Relaxed structures from a DFT study of the Frank–Shockley partial in ZnO (P63mc)

They can include metastable forms and reference structures, such as a clean host or a free molecule. Learned potentials proposed many of the starting structures, and made any amorphous part.

A clean dipole's atoms and cell (180 O and 180 Zn atoms), relaxed in r2SCAN:
360
Lattice="17.9721 -19.5801 -0.0001 15.5607 19.5801 0.0001 0 0 6.4705" pbc="T T T"
Zn 19.077 -17.981 0
O 19.229 -15.993 0
Zn 15.442 -15.348 0
Zn 21.086 -15.313 0
O 15.554 -13.349 0
O 21.173 -13.317 0
Zn 19.283 -12.726 0
Zn 13.745 -12.558 0
O 19.348 -10.742 0
O 13.752 -10.572 0
O 24.857 -10.261 0
Zn 15.653 -10.088 0
Zn 21.172 -9.979 0
Zn 9.948 -9.683 0
O 15.656 -8.117 0
O 21.222 -8.008 0
O 9.91 -7.651 0
Zn 13.813 -7.467 0
Zn 19.334 -7.436 0
O 26.781 -7.339 0
Zn 8.077 -6.959 -0.001
Zn 24.859 -6.92 0
O 13.771 -5.505 0
O 19.306 -5.479 0
O 24.946 -4.957 0
Zn 10.043 -4.851 0
Zn 15.643 -4.883 0
Zn 21.134 -4.693 0
Zn 26.645 -3.865 0
Zn 4.392 -3.674 -0.001
O 10.042 -2.864 0
O 15.504 -2.932 0
O 20.999 -2.766 0
Zn 13.688 -2.295 0
Zn 19.137 -2.184 0
O 26.686 -1.839 0
Zn 24.669 -1.689 -0.001
O 13.079 -0.404 0
O 18.407 -0.328 0
Zn 9.685 0.095 0.001
Zn 14.949 0.334 0
Zn 20.262 0.418 0
O 3.027 0.994 0
O 30.767 0.993 0
Zn 28.877 1.668 0
O 8.815 1.758 0
Zn 6.799 1.87 0
O 14.454 2.241 0
O 19.891 2.351 0
O 25.43 2.447 0
Zn 12.584 2.831 0
Zn 23.565 2.765 0
Zn 18.06 2.973 0
O 29.114 3.687 0
O 6.85 3.887 0
Zn 25.513 4.733 0
O 12.4 4.758 0
O 23.52 4.788 0
Zn 8.577 4.936 0
O 17.906 4.926 0
Zn 14.233 5.516 0
Zn 19.789 5.509 0
O 8.703 6.906 0
O 25.48 6.882 0
Zn 6.786 7.343 0
O 14.212 7.473 0
O 19.753 7.476 0
Zn 23.662 7.607 0
Zn 12.316 8.015 0
Zn 17.905 8.128 0
O 23.576 9.657 0
O 12.341 9.988 0
O 17.889 10.1 0
Zn 8.665 10.261 0
Zn 19.79 10.567 0
Zn 14.169 10.741 0
O 19.806 12.557 0
O 14.254 12.724 0
Zn 12.362 13.312 0
Zn 17.991 13.342 0
O 12.428 15.307 0
O 18.074 15.336 -0.001
Zn 14.29 15.98 -0.001
O 18.096 -18.592 1.617
O 16.389 -15.991 1.614
Zn 18.262 -15.376 1.616
O 18.365 -13.385 1.618
O 12.781 -13.057 1.618
Zn 16.499 -12.742 1.617
Zn 22.04 -12.567 1.618
O 16.554 -10.756 1.618
O 22.125 -10.584 1.618
O 10.898 -10.267 1.609
Zn 18.416 -10.107 1.617
Zn 12.827 -9.953 1.616
Zn 23.905 -9.68 1.618
O 18.439 -8.134 1.616
O 12.821 -7.969 1.617
O 24.009 -7.705 1.619
Zn 16.584 -7.488 1.617
O 7.049 -7.271 1.615
Zn 10.979 -7.347 1.618
Zn 22.085 -7.259 1.616
Zn 27.561 -6.478 1.617
O 16.534 -5.53 1.617
O 10.959 -5.355 1.618
O 22.093 -5.307 1.616
Zn 12.882 -4.913 1.618
Zn 18.386 -4.834 1.616
O 5.194 -4.503 1.617
Zn 23.9 -4.473 1.607
O 27.619 -4.481 1.618
Zn 7.083 -4.36 1.619
Zn 29.425 -3.639 1.617
O 12.811 -2.95 1.619
O 18.221 -2.892 1.612
O 23.828 -2.558 1.588
Zn 10.998 -2.407 1.619
O 7.264 -2.163 1.616
Zn 16.389 -2.246 1.615
Zn 21.914 -2.038 1.644
O 1.776 -1.61 1.617
O 29.508 -1.644 1.619
Zn 5.598 -1.018 1.617
Zn 27.564 -0.999 1.616
O 10.389 -0.521 1.618
O 15.755 -0.359 1.62
O 21.081 -0.242 1.587
Zn 12.281 0.259 1.617
Zn 17.62 0.365 1.625
Zn 23.009 0.47 1.607
O 5.941 1.004 1.618
O 27.924 1.011 1.616
Zn 3.995 1.643 1.618
Zn 31.747 1.597 1.617
O 11.661 2.115 1.618
O 17.184 2.291 1.619
O 22.614 2.395 1.638
Zn 9.72 2.556 1.617
Zn 15.346 2.943 1.618
Zn 20.785 2.952 1.626
O 4.088 3.638 1.618
Zn 5.881 4.505 1.618
O 9.616 4.472 1.617
Zn 28.298 4.503 1.629
O 15.155 4.885 1.618
O 20.685 4.917 1.622
Zn 11.425 5.317 1.617
Zn 22.615 5.311 1.614
Zn 17.01 5.563 1.619
O 5.978 6.497 1.618
O 11.457 7.273 1.618
O 22.592 7.31 1.616
Zn 26.498 7.267 1.597
O 16.972 7.521 1.619
Zn 9.536 7.702 1.618
Zn 20.752 7.959 1.614
Zn 15.109 8.153 1.618
O 9.608 9.679 1.619
O 20.715 9.95 1.616
O 15.114 10.124 1.618
Zn 22.64 10.26 1.609
Zn 11.385 10.59 1.618
Zn 16.98 10.757 1.617
O 11.497 12.574 1.618
O 17.046 12.74 1.617
Zn 20.755 13.047 1.617
Zn 15.174 13.372 1.617
O 15.26 15.365 1.616
Zn 17.134 15.976 1.617
Zn 15.422 18.579 1.616
Zn 26.259 2.166 1.651
O 26.408 4.319 1.688
Zn 19.076 -17.981 3.235
O 19.227 -15.992 3.235
Zn 15.457 -15.346 3.235
Zn 21.084 -15.314 3.235
O 15.554 -13.347 3.235
O 21.172 -13.317 3.235
Zn 19.282 -12.725 3.235
Zn 13.743 -12.554 3.235
O 19.348 -10.741 3.235
O 13.749 -10.569 3.235
O 24.858 -10.261 3.235
Zn 15.653 -10.088 3.235
Zn 21.172 -9.977 3.235
Zn 9.957 -9.704 3.235
O 15.656 -8.117 3.235
O 21.221 -8.006 3.235
O 9.915 -7.662 3.235
Zn 13.814 -7.468 3.235
Zn 19.332 -7.439 3.235
O 26.774 -7.332 3.235
Zn 8.079 -6.977 3.235
Zn 24.854 -6.906 3.235
O 13.773 -5.505 3.235
O 19.298 -5.482 3.235
O 8.046 -4.871 3.234
Zn 10.039 -4.853 3.235
Zn 15.644 -4.882 3.235
O 24.93 -4.939 3.235
Zn 21.13 -4.713 3.235
Zn 26.645 -3.872 3.235
Zn 4.391 -3.674 3.235
O 10.039 -2.865 3.236
O 15.509 -2.931 3.235
O 20.972 -2.785 3.235
Zn 8.223 -2.372 3.234
Zn 13.692 -2.295 3.236
Zn 19.112 -2.195 3.235
O 26.66 -1.833 3.235
O 4.642 -1.672 3.234
Zn 24.672 -1.73 3.235
Zn 2.747 -0.999 3.234
Zn 30.489 -1.004 3.234
O 13.075 -0.406 3.236
O 23.406 -0.352 3.234
O 18.443 -0.323 3.235
Zn 9.687 0.098 3.236
Zn 14.942 0.335 3.235
Zn 20.33 0.381 3.235
O 3.026 0.995 3.235
O 30.774 0.987 3.235
Zn 28.886 1.657 3.235
O 8.816 1.76 3.236
Zn 6.799 1.87 3.235
O 25.307 1.897 3.235
O 14.452 2.242 3.235
O 19.892 2.315 3.235
Zn 12.582 2.831 3.236
Zn 23.648 2.81 3.235
Zn 18.071 2.966 3.235
O 29.14 3.672 3.235
O 6.851 3.887 3.235
O 12.399 4.759 3.235
O 23.54 4.792 3.235
Zn 8.577 4.935 3.235
O 17.908 4.92 3.235
Zn 25.489 4.986 3.235
Zn 14.232 5.516 3.235
Zn 19.784 5.519 3.235
O 8.703 6.905 3.235
O 25.472 7.009 3.235
Zn 6.786 7.342 3.235
O 14.211 7.473 3.235
O 19.756 7.484 3.235
Zn 23.622 7.663 3.235
Zn 12.316 8.016 3.235
Zn 17.905 8.131 3.235
O 23.571 9.692 3.235
O 12.341 9.988 3.235
O 17.891 10.103 3.235
Zn 8.662 10.267 3.235
Zn 19.794 10.565 3.235
Zn 14.169 10.742 3.235
O 19.806 12.556 3.235
O 14.254 12.724 3.235
Zn 12.362 13.312 3.235
Zn 17.991 13.341 3.235
O 12.429 15.308 3.235
O 18.073 15.335 3.235
Zn 14.291 15.978 3.235
O 14.442 17.969 3.234
Zn 7.083 -4.36 4.849
Zn 21.914 -2.038 4.826
Zn 17.62 0.365 4.845
Zn 26.259 2.166 4.82
O 22.614 2.395 4.832
Zn 20.785 2.952 4.844
O 26.408 4.319 4.783
Zn 28.298 4.503 4.841
O 20.685 4.917 4.849
O 18.096 -18.592 4.853
O 16.389 -15.991 4.856
Zn 18.262 -15.376 4.854
O 18.365 -13.385 4.853
O 12.781 -13.057 4.853
Zn 16.499 -12.742 4.853
Zn 22.04 -12.567 4.853
O 16.554 -10.756 4.853
O 22.125 -10.584 4.852
O 10.898 -10.267 4.861
Zn 18.416 -10.107 4.853
Zn 12.827 -9.953 4.854
Zn 23.905 -9.68 4.852
O 18.439 -8.134 4.854
O 12.821 -7.969 4.853
O 24.009 -7.705 4.851
Zn 16.584 -7.488 4.853
O 7.049 -7.271 4.854
Zn 10.979 -7.347 4.852
Zn 22.085 -7.259 4.854
Zn 27.561 -6.478 4.853
O 16.534 -5.53 4.853
O 10.959 -5.355 4.852
O 22.093 -5.307 4.854
Zn 12.882 -4.913 4.852
Zn 18.386 -4.834 4.855
O 5.194 -4.503 4.852
Zn 23.9 -4.473 4.863
O 27.619 -4.481 4.851
Zn 29.425 -3.639 4.852
O 12.811 -2.95 4.852
O 18.221 -2.892 4.858
O 23.828 -2.558 4.882
Zn 10.998 -2.407 4.852
O 7.264 -2.163 4.852
Zn 16.389 -2.246 4.856
O 1.776 -1.61 4.852
O 29.508 -1.644 4.85
Zn 5.598 -1.018 4.852
Zn 27.564 -0.999 4.854
O 10.389 -0.521 4.853
O 15.755 -0.359 4.851
O 21.081 -0.242 4.883
Zn 12.281 0.259 4.854
Zn 23.009 0.47 4.862
O 5.941 1.004 4.853
O 27.924 1.011 4.854
Zn 3.995 1.643 4.853
Zn 31.747 1.597 4.854
O 11.661 2.115 4.853
O 17.184 2.291 4.852
Zn 9.721 2.556 4.854
Zn 15.346 2.943 4.852
O 4.088 3.638 4.853
Zn 5.881 4.505 4.853
O 9.616 4.472 4.853
O 15.155 4.885 4.853
Zn 11.425 5.317 4.853
Zn 22.615 5.311 4.857
Zn 17.01 5.563 4.852
O 5.978 6.497 4.853
O 11.457 7.273 4.853
O 22.592 7.31 4.854
Zn 26.498 7.267 4.873
O 16.972 7.521 4.852
Zn 9.536 7.702 4.852
Zn 20.752 7.959 4.856
Zn 15.109 8.153 4.853
O 9.608 9.679 4.851
O 20.715 9.95 4.854
O 15.114 10.124 4.853
Zn 22.64 10.26 4.861
Zn 11.385 10.59 4.853
Zn 16.98 10.757 4.853
O 11.497 12.574 4.852
O 17.046 12.74 4.853
Zn 20.755 13.047 4.853
Zn 15.174 13.372 4.853
O 15.26 15.365 4.853
Zn 17.134 15.976 4.852
Zn 15.422 18.579 4.852
O 8.047 -4.86 6.47
Zn 8.223 -2.379 6.469
O 4.642 -1.672 6.469
Zn 2.748 -0.999 6.469
Zn 30.483 -1 6.47
O 23.869 0.023 6.47
O 14.438 17.972 6.47

A clean dipole's atoms and cell (178 O and 178 Zn atoms), relaxed in r2SCAN:
356
Lattice="18.1473 -19.4027 -0.0001 15.3101 19.4027 0.0004 0 0 6.4705" pbc="T T T"
Zn 17.774 -17.836 0
O 17.891 -15.847 0
Zn 19.764 -15.217 0
O 14.168 -13.189 0
O 19.832 -13.23 0
Zn 17.946 -12.653 0
Zn 12.364 -12.382 0
Zn 23.493 -12.332 0
O 17.999 -10.673 0
O 12.347 -10.379 0
O 23.566 -10.352 0
Zn 14.277 -9.986 0
Zn 19.852 -9.984 0
Zn 25.324 -9.387 0
O 14.271 -8.011 0
O 19.884 -8.018 0
Zn 18.011 -7.427 0
O 25.446 -7.413 0
O 8.581 -7.319 0
Zn 12.449 -7.334 0
Zn 23.522 -6.986 0
Zn 6.739 -6.529 0
O 17.981 -5.475 0
O 12.419 -5.362 0
O 23.59 -5.03 0
Zn 14.342 -4.867 0
Zn 19.823 -4.711 0
O 6.713 -4.498 0
Zn 8.601 -4.311 0
O 29.003 -4.304 0
Zn 25.263 -3.914 0
O 14.252 -2.918 0
O 19.685 -2.791 0
Zn 12.453 -2.329 0
Zn 17.845 -2.18 0
O 8.733 -2.135 0
O 25.266 -1.881 0
Zn 23.278 -1.758 0
O 3.263 -1.598 0
O 30.944 -1.622 0
Zn 1.354 -1.001 0
Zn 7.055 -0.987 0
Zn 29.025 -1.025 0
O 11.679 -0.498 0.001
O 16.975 -0.362 0.001
O 22.02 -0.356 0.001
Zn 13.595 0.304 0.001
Zn 18.864 0.393 0.001
O 1.537 0.992 0
O 7.312 1.04 0
O 29.236 0.972 0
Zn 27.349 1.636 0
Zn 5.372 1.677 0
O 23.808 1.947 0.001
O 12.926 2.144 0.001
O 18.401 2.314 0.001
Zn 11.001 2.635 0
Zn 22.127 2.808 0.001
Zn 16.577 2.949 0.001
O 5.411 3.669 0
O 27.52 3.667 0
Zn 29.406 4.209 0
O 10.88 4.543 0
Zn 7.184 4.572 0
O 22.001 4.779 0.001
O 16.407 4.891 0.001
Zn 23.964 4.927 0.001
Zn 12.687 5.371 0.001
Zn 18.287 5.509 0.001
O 7.257 6.559 0
O 23.921 6.957 0
O 12.699 7.322 0
O 18.262 7.467 0.001
Zn 22.099 7.715 0.001
Zn 10.781 7.782 0
Zn 16.409 8.095 0.001
O 22.024 9.724 0.001
O 10.821 9.758 0
O 16.403 10.064 0
Zn 23.935 10.051 0
Zn 12.633 10.567 0
Zn 18.295 10.62 0.001
O 12.714 12.547 0
O 18.338 12.608 0
Zn 10.816 13.108 0
Zn 16.469 13.235 0
O 16.533 15.227 0
Zn 12.709 15.791 0
Zn 18.413 15.807 0
O 15.038 -15.83 1.618
O 20.74 -15.811 1.618
Zn 16.923 -15.253 1.618
O 16.998 -13.263 1.618
O 22.645 -13.113 1.618
Zn 15.138 -12.627 1.618
Zn 20.746 -12.558 1.618
O 15.178 -10.637 1.618
O 20.807 -10.579 1.618
Zn 17.069 -10.057 1.618
O 9.523 -10.018 1.618
Zn 22.612 -9.753 1.618
Zn 11.444 -9.714 1.618
O 17.088 -8.089 1.618
O 22.681 -7.779 1.618
O 11.401 -7.71 1.618
Zn 15.247 -7.448 1.618
Zn 20.763 -7.3 1.618
Zn 9.584 -6.949 1.618
Zn 26.204 -6.526 1.618
O 15.214 -5.494 1.618
O 20.756 -5.353 1.618
O 9.534 -4.88 1.618
Zn 11.527 -4.809 1.618
Zn 17.088 -4.827 1.618
Zn 22.56 -4.536 1.618
O 26.236 -4.534 1.618
O 4.039 -4.23 1.618
Zn 5.914 -3.663 1.618
Zn 28.028 -3.672 1.618
O 16.945 -2.888 1.618
O 11.51 -2.844 1.618
O 22.497 -2.631 1.618
Zn 9.712 -2.291 1.618
Zn 15.137 -2.241 1.618
Zn 20.599 -2.021 1.618
O 6.117 -1.655 1.618
O 28.066 -1.68 1.618
Zn 4.223 -0.986 1.618
Zn 26.131 -1.037 1.618
Zn 31.92 -1.017 1.618
O 14.338 -0.402 1.618
O 19.593 -0.281 1.618
Zn 11.04 0.185 1.618
Zn 16.225 0.358 1.618
Zn 21.553 0.473 1.619
O 4.426 1.011 1.618
O 26.419 0.974 1.618
O 32.104 0.977 1.618
Zn 2.509 1.605 1.618
Zn 30.202 1.575 1.618
O 10.134 1.824 1.618
Zn 8.131 1.932 1.618
Zn 24.724 2.096 1.619
O 15.685 2.254 1.618
O 21.129 2.37 1.619
Zn 13.833 2.871 1.618
Zn 19.303 2.941 1.618
O 8.146 3.943 1.618
O 24.789 4.237 1.618
Zn 4.44 4.298 1.618
Zn 26.687 4.483 1.618
O 13.648 4.796 1.618
O 19.178 4.898 1.618
Zn 9.85 5.02 1.618
Zn 21.099 5.339 1.618
Zn 15.497 5.514 1.618
O 26.715 6.511 1.618
O 9.956 6.985 1.618
O 21.075 7.321 1.618
Zn 8.039 7.431 1.618
Zn 24.91 7.36 1.618
O 15.475 7.468 1.618
Zn 13.587 8.017 1.618
Zn 19.24 7.999 1.618
O 8.112 9.403 1.618
O 13.599 9.986 1.618
O 19.202 9.976 1.618
Zn 9.869 10.367 1.618
Zn 21.118 10.37 1.618
Zn 15.456 10.657 1.618
O 9.966 12.347 1.618
O 21.109 12.372 1.618
O 15.518 12.638 1.618
Zn 13.629 13.207 1.618
Zn 19.299 13.174 1.618
O 13.689 15.197 1.618
Zn 15.563 15.818 1.618
O 15.687 17.809 1.618
Zn 17.774 -17.836 3.235
O 17.891 -15.847 3.235
Zn 19.764 -15.217 3.235
O 14.168 -13.189 3.235
O 19.832 -13.23 3.235
Zn 17.946 -12.653 3.235
Zn 12.364 -12.382 3.235
Zn 23.493 -12.332 3.235
O 17.999 -10.673 3.235
O 12.347 -10.379 3.235
O 23.566 -10.352 3.235
Zn 14.277 -9.986 3.235
Zn 19.852 -9.984 3.235
Zn 25.324 -9.387 3.235
O 14.271 -8.011 3.235
O 19.884 -8.018 3.235
Zn 18.011 -7.427 3.235
O 25.446 -7.413 3.236
O 8.581 -7.319 3.235
Zn 12.449 -7.334 3.235
Zn 23.522 -6.986 3.235
Zn 6.739 -6.529 3.235
O 17.981 -5.475 3.235
O 12.419 -5.362 3.235
O 23.59 -5.03 3.236
Zn 14.342 -4.867 3.235
Zn 19.823 -4.712 3.235
O 6.713 -4.498 3.235
Zn 8.601 -4.311 3.235
O 29.003 -4.304 3.236
Zn 25.263 -3.914 3.236
O 14.252 -2.918 3.236
O 19.685 -2.791 3.235
Zn 12.453 -2.329 3.236
Zn 17.845 -2.18 3.235
O 8.733 -2.135 3.235
O 25.266 -1.881 3.236
Zn 23.279 -1.758 3.236
O 3.263 -1.598 3.235
O 30.944 -1.622 3.236
Zn 1.354 -1.001 3.235
Zn 7.055 -0.987 3.235
Zn 29.025 -1.025 3.236
O 11.679 -0.498 3.236
O 16.975 -0.362 3.236
O 22.018 -0.358 3.236
Zn 13.595 0.304 3.236
Zn 18.864 0.393 3.236
O 1.537 0.992 3.235
O 7.312 1.04 3.235
O 29.236 0.972 3.236
Zn 27.35 1.636 3.236
Zn 5.372 1.677 3.235
O 23.807 1.945 3.236
O 12.926 2.144 3.236
O 18.401 2.313 3.236
Zn 11.001 2.635 3.236
Zn 22.127 2.808 3.236
Zn 16.577 2.949 3.236
O 5.411 3.669 3.235
O 27.52 3.667 3.236
Zn 29.407 4.209 3.236
O 10.88 4.543 3.236
Zn 7.184 4.572 3.236
O 22.001 4.78 3.236
O 16.407 4.891 3.236
Zn 23.964 4.928 3.236
Zn 12.687 5.371 3.236
Zn 18.287 5.509 3.236
O 7.257 6.559 3.236
O 23.921 6.958 3.236
O 12.699 7.322 3.236
O 18.262 7.467 3.236
Zn 22.099 7.715 3.236
Zn 10.781 7.782 3.236
Zn 16.409 8.095 3.236
O 22.024 9.724 3.236
O 10.821 9.758 3.236
O 16.403 10.064 3.236
Zn 23.935 10.051 3.236
Zn 12.633 10.567 3.236
Zn 18.295 10.62 3.236
O 12.714 12.547 3.236
O 18.338 12.608 3.236
Zn 10.816 13.108 3.236
Zn 16.469 13.235 3.236
O 16.533 15.227 3.236
Zn 12.709 15.791 3.236
Zn 18.413 15.807 3.236
O 15.038 -15.83 4.853
O 20.74 -15.811 4.853
Zn 16.923 -15.253 4.853
O 16.998 -13.263 4.853
O 22.645 -13.113 4.853
Zn 15.138 -12.627 4.853
Zn 20.746 -12.558 4.853
O 15.178 -10.637 4.853
O 20.807 -10.579 4.853
Zn 17.069 -10.057 4.853
O 9.523 -10.018 4.853
Zn 22.612 -9.753 4.853
Zn 11.444 -9.714 4.853
O 17.088 -8.089 4.853
O 22.681 -7.779 4.853
O 11.401 -7.71 4.853
Zn 15.247 -7.448 4.853
Zn 20.763 -7.3 4.853
Zn 9.584 -6.949 4.853
Zn 26.204 -6.526 4.853
O 15.214 -5.494 4.853
O 20.756 -5.353 4.853
O 9.534 -4.88 4.853
Zn 11.527 -4.809 4.853
Zn 17.088 -4.827 4.853
Zn 22.56 -4.536 4.853
O 26.236 -4.534 4.853
O 4.039 -4.23 4.853
Zn 5.914 -3.663 4.853
Zn 28.028 -3.672 4.853
O 16.945 -2.888 4.853
O 11.51 -2.844 4.853
O 22.497 -2.631 4.853
Zn 9.712 -2.291 4.853
Zn 15.137 -2.241 4.853
Zn 20.599 -2.021 4.853
O 6.117 -1.655 4.853
O 28.066 -1.68 4.853
Zn 4.223 -0.986 4.853
Zn 26.131 -1.037 4.853
Zn 31.92 -1.017 4.853
O 14.338 -0.402 4.853
O 19.593 -0.281 4.854
Zn 11.04 0.185 4.853
Zn 16.225 0.358 4.853
Zn 21.553 0.473 4.854
O 4.426 1.011 4.853
O 26.419 0.974 4.853
O 32.104 0.977 4.853
Zn 2.509 1.605 4.853
Zn 30.202 1.575 4.853
O 10.134 1.824 4.853
Zn 8.131 1.932 4.853
Zn 24.724 2.096 4.853
O 15.685 2.254 4.853
O 21.129 2.37 4.854
Zn 13.833 2.871 4.853
Zn 19.303 2.941 4.854
O 8.146 3.943 4.853
O 24.789 4.237 4.853
Zn 4.44 4.298 4.853
Zn 26.687 4.483 4.853
O 13.648 4.796 4.853
O 19.178 4.898 4.853
Zn 9.85 5.02 4.853
Zn 21.099 5.339 4.854
Zn 15.497 5.514 4.853
O 26.715 6.511 4.853
O 9.956 6.985 4.853
O 21.075 7.321 4.853
Zn 8.039 7.431 4.853
Zn 24.91 7.36 4.853
O 15.475 7.468 4.853
Zn 13.587 8.017 4.853
Zn 19.24 7.999 4.853
O 8.112 9.403 4.853
O 13.599 9.986 4.853
O 19.202 9.976 4.853
Zn 9.869 10.367 4.853
Zn 21.118 10.37 4.853
Zn 15.456 10.657 4.853
O 9.966 12.347 4.853
O 21.109 12.372 4.853
O 15.518 12.638 4.853
Zn 13.629 13.207 4.853
Zn 19.299 13.174 4.853
O 13.689 15.197 4.853
Zn 15.563 15.818 4.853
O 15.687 17.809 4.853
